Relaxed structures: amorphous Si79Mg21 oxynitride with 16% N

A learned potential made each cell by melting and quenching, and DFT then relaxed it at 0 K.

A cell of the glass, with its volume free (Mg8N10O53Si30), relaxed in r2SCAN+rVV10:
101
Lattice="10.9358 0 0 0 10.9358 0 0 0 10.9358" pbc="T T T"
Si 9.206 9.244 0.14
O 9.976 2.546 0.415
N 6.007 6.436 0.429
Si 6.342 4.753 0.529
O 10.138 5.399 0.563
O 8.001 8.318 0.706
O 5.015 0.557 0.804
O 4.898 3.998 0.816
Si 10.791 3.971 0.779
O 5.032 8.705 0.781
Si 2.328 7.95 1.425
O 3.471 6.729 1.509
Si 5.01 7.285 1.524
O 9.98 9.763 1.509
O 0.885 7.49 1.904
Mg 4.512 10.092 1.922
O 7.111 4.607 2.009
Si 4.269 3.55 2.215
O 2.696 3.107 2.327
O 0.34 4.104 2.348
Mg 10.454 6.274 2.323
O 2.94 9.082 2.392
O 5.093 2.351 2.852
O 5.707 7.662 2.973
Si 10.42 9.727 3.06
O 4.387 4.828 3.185
Si 1.49 3.507 3.339
O 6.93 0.728 3.443
Si 7.708 4.952 3.502
O 9.102 5.679 3.454
O 0.999 10.367 3.529
O 4.424 10.81 3.734
N 9.711 0.197 3.832
Si 5.398 1.137 3.825
O 0.871 2.161 4.033
O 10.139 8.38 3.961
Mg 2.881 9.665 4.145
O 7.792 3.461 4.254
Si 8.128 0.278 4.419
Si 0.31 0.708 4.394
N 1.971 4.661 4.536
Si 5.57 7.108 4.492
Si 3.638 5.233 4.557
N 6.756 5.851 4.688
N 3.946 6.839 4.821
O 7.688 9.757 4.924
O 5.217 1.708 5.347
O 10.932 6.343 5.49
Si 10.113 7.742 5.506
O 8.173 1.261 5.692
Si 8.081 2.861 5.704
O 4.401 4.275 5.678
O 0.766 0.365 5.931
Si 1.15 5.295 5.926
N 6.06 7.914 6.052
O 2.623 9.329 6.059
Si 5.244 3.052 6.207
Si 7.238 6.516 6.2
N 8.587 7.618 6.246
Si 7.442 8.955 6.29
O 9.425 3.363 6.355
O 0.029 8.8 6.455
Mg 3.836 7.73 6.61
Si 1.214 9.881 6.606
O 6.813 3.17 6.729
O 2.274 6.113 6.799
O 0.704 4.18 7.01
O 7.029 5.639 7.534
O 7.52 10.021 7.522
O 4.662 2.785 7.691
Si 10.222 3.752 7.717
O 1.403 10.153 8.247
O 2.317 1.884 8.329
Si 2.472 6.068 8.453
O 3.579 7.267 8.539
O 10.493 2.374 8.612
N 9.448 4.895 8.585
Si 3.432 3.011 8.741
O 3.029 4.554 8.83
Mg 6.38 2.657 8.856
Si 7.856 5.247 8.941
Si 2.07 0.468 9.105
O 1.101 6.533 9.136
Si 7.114 10.085 9.126
O 6.159 0.615 9.269
Mg 1.067 8.457 9.546
N 6.254 8.719 9.475
O 3.541 10.807 9.554
O 8.061 6.694 9.706
Mg 10.146 6.384 9.815
Mg 4.221 8.529 9.939
O 4.27 2.33 9.969
N 6.957 4.209 9.959
Si 0.111 2.238 10.127
O 8.453 10.356 10.082
O 0.965 0.829 10.244
Si 4.776 0.79 10.239
O 10.231 8.399 10.173
O 1.037 3.539 10.602
Si 6.968 7.614 10.553
O 2.412 8.559 10.837

A cell of the glass, with its volume free (Mg8N10O53Si30), relaxed in r2SCAN+rVV10:
101
Lattice="11.1245 0 0 0 11.1245 0 0 0 11.1245" pbc="T T T"
O 3.325 7.357 0.233
Mg 1.528 7.774 0.283
N 0.731 3.367 0.436
O 1.562 9.777 0.398
O 4.169 10.773 0.375
Si 1.873 2.216 0.899
Mg 6.948 8.294 1.021
O 5.83 3.296 1.107
O 7.651 6.299 1.122
O 3.295 2.96 1.199
Si 11.071 4.644 1.259
O 0.914 5.96 1.448
Mg 0.073 9.424 1.586
Si 4.646 10.78 1.933
Si 4.63 2.728 2.073
O 1.404 1.589 2.317
N 5.896 9.7 2.262
O 4.955 1.196 2.418
Si 7.04 6.022 2.548
N 1.675 8.145 2.624
O 10.388 4.311 2.665
O 5.509 5.533 2.666
O 3.302 10.379 2.76
Si 1.587 6.508 2.899
O 10.055 10.046 2.898
O 6.93 7.581 3.042
O 2.981 5.719 3.164
O 7.998 5.206 3.513
Si 2.801 9.036 3.484
O 4.345 3.471 3.572
Si 5.835 8.666 3.575
Si 4.372 5.191 3.774
Si 0.94 1.841 3.866
O 10.539 1.316 3.975
O 4.249 8.246 3.959
O 0.599 6.02 4.092
Si 10.957 4.578 4.211
Si 9.958 10.927 4.208
O 1.029 3.435 4.285
O 8.411 11.119 4.716
N 1.979 1.101 4.953
O 2.274 9.485 4.951
Si 8.252 5.007 5.086
O 6.323 8.581 5.182
Mg 3.429 2.465 5.289
N 9.827 4.596 5.432
N 4.71 5.65 5.37
O 7.002 4.113 5.623
N 10.924 10.311 5.59
Si 1.472 10.771 5.594
O 8.137 6.533 5.871
Mg 4.514 7.688 6.027
Si 7.489 7.99 6.212
Si 5.534 4.508 6.322
Si 8.163 10.865 6.299
O 11.063 7.684 6.524
N 8.638 9.167 6.503
O 6.572 11.009 6.605
N 4.645 3.113 6.765
Si 10.321 9.216 6.779
O 4.388 9.761 7.099
O 1.634 5.705 7.166
Mg 9.771 5.793 7.197
O 2.63 8.166 7.219
O 1.868 10.712 7.186
O 9.038 0.609 7.263
Si 1.276 7.287 7.369
O 6.492 7.745 7.478
O 6.13 5.098 7.783
Si 2.916 9.703 7.82
Si 5.563 10.68 7.796
O 8.796 4.324 8.041
Mg 9.05 2.25 8.083
Si 5.231 2.449 8.198
O 6.92 2.604 8.22
O 4.861 0.883 8.359
O 10.627 9.255 8.417
Si 7.284 4.2 8.481
Si 1.552 5.479 8.828
O 9.438 6.878 8.924
O 0.503 4.286 9.007
Si 6.17 8.149 9.043
O 6.121 9.788 9.014
N 0.963 7.116 9.079
O 4.728 7.402 9.159
Si 10.567 7.932 9.447
O 2.963 9.993 9.375
O 2.99 5.379 9.502
O 9.924 2.361 9.741
O 4.921 3.133 9.669
O 7.181 4.426 10.114
Si 10.796 3.547 10.226
O 7.145 7.781 10.247
Si 3.991 6.45 10.282
Mg 8.442 6.113 10.518
Si 5.694 4.029 10.786
Si 2.67 10.686 10.842
O 2.099 1.105 10.856
O 5.048 5.465 10.99
O 10.595 8.201 11.047
O 10.033 4.852 11.084

A cell of the glass, with its volume free (Mg8N10O51Si29), relaxed in r2SCAN+rVV10:
98
Lattice="10.5918 0 0 0 10.5918 0 0 0 10.5918" pbc="T T T"
O 9.429 7.075 0.021
Si 1.443 5.037 0.127
O 7.888 1.956 0.222
Mg 3.502 2.753 0.364
Si 6.854 9.029 0.451
O 2.97 0.859 0.567
Si 8.085 6.405 0.732
O 5.394 2.637 1.001
O 2.879 4.665 0.976
O 4.003 7.129 1.049
O 0.252 4.727 1.13
O 7.181 7.62 1.249
N 1.702 8.451 1.397
N 5.961 10.071 1.438
Mg 9.725 1.681 1.853
Si 3.678 5.77 1.924
Si 2.393 0.64 2.041
O 8.475 5.429 1.953
O 9.625 9.012 2.249
O 0.789 0.281 2.313
Si 3.3 8.203 2.299
Si 9.923 4.835 2.477
Si 0.635 9.184 2.481
O 2.685 2.142 2.739
Mg 5.903 3.432 2.698
O 4.935 5.111 2.672
N 3.118 9.924 2.874
O 8.499 0.717 2.961
Si 5.87 9.543 3.01
N 2.806 6.665 3.132
N 9.675 3.346 3.207
O 4.867 8.2 3.16
O 0.038 6.049 3.284
Si 8.662 9.809 3.376
O 7.277 9.007 3.627
Si 1.288 6.821 3.93
O 0.985 8.426 3.901
O 5.272 0.001 4.157
O 4.752 2.645 4.242
Mg 4.922 6.526 4.198
Si 3.094 2.507 4.291
O 7.088 3.204 4.354
Si 3.69 10.315 4.44
Si 8.783 3.285 4.624
O 2.464 3.875 4.846
O 9.447 9.56 4.793
N 2.794 1.07 5.162
O 8.851 4.785 5.35
Si 5.936 2.679 5.445
O 6.3 5.865 5.409
O 1.431 6.251 5.434
O 3.487 9.081 5.445
O 9.011 2.038 5.695
O 4.01 5.847 5.812
Si 2.543 5.178 5.878
O 8.218 7.4 5.927
Si 7.826 5.828 6.064
Si 8.945 8.823 6.12
N 6.468 1.528 6.522
O 5.167 3.698 6.518
Si 2.143 0.88 6.763
Si 8.098 1.184 6.778
Si 5.413 5.353 6.875
O 8.057 10.034 6.855
O 0.882 10.487 7.024
O 10.129 8.342 7.105
Si 3.621 9.122 7.071
O 1.684 2.275 7.392
O 2.246 4.737 7.377
O 3.407 0.136 7.53
N 7.204 5.227 7.504
O 2.243 8.308 7.478
O 5.046 8.641 7.53
Si 0.82 9.034 7.77
Mg 5.178 2.217 8.01
O 8.698 1.438 8.276
Si 2.278 3.454 8.335
O 4.763 5.802 8.258
Mg 6.588 9.717 8.367
O 3.638 2.912 8.984
Si 7.492 4.528 8.995
O 6.389 3.302 9.226
O 8.943 3.811 9.241
Mg 4.576 7.388 9.262
O 5.682 0.899 9.484
N 0.48 8.887 9.465
O 1.382 3.884 9.609
Si 9.116 2.217 9.673
O 3.187 8.751 9.803
O 5.794 8.718 9.864
N 8.184 9.51 10.033
O 1.664 6.504 10.104
Si 9.513 8.596 10.054
O 7.254 5.575 10.221
Si 1.804 8.147 10.339
Si 6.34 2.095 10.4
Mg 4.425 10.196 10.489
O 10.352 1.806 10.558
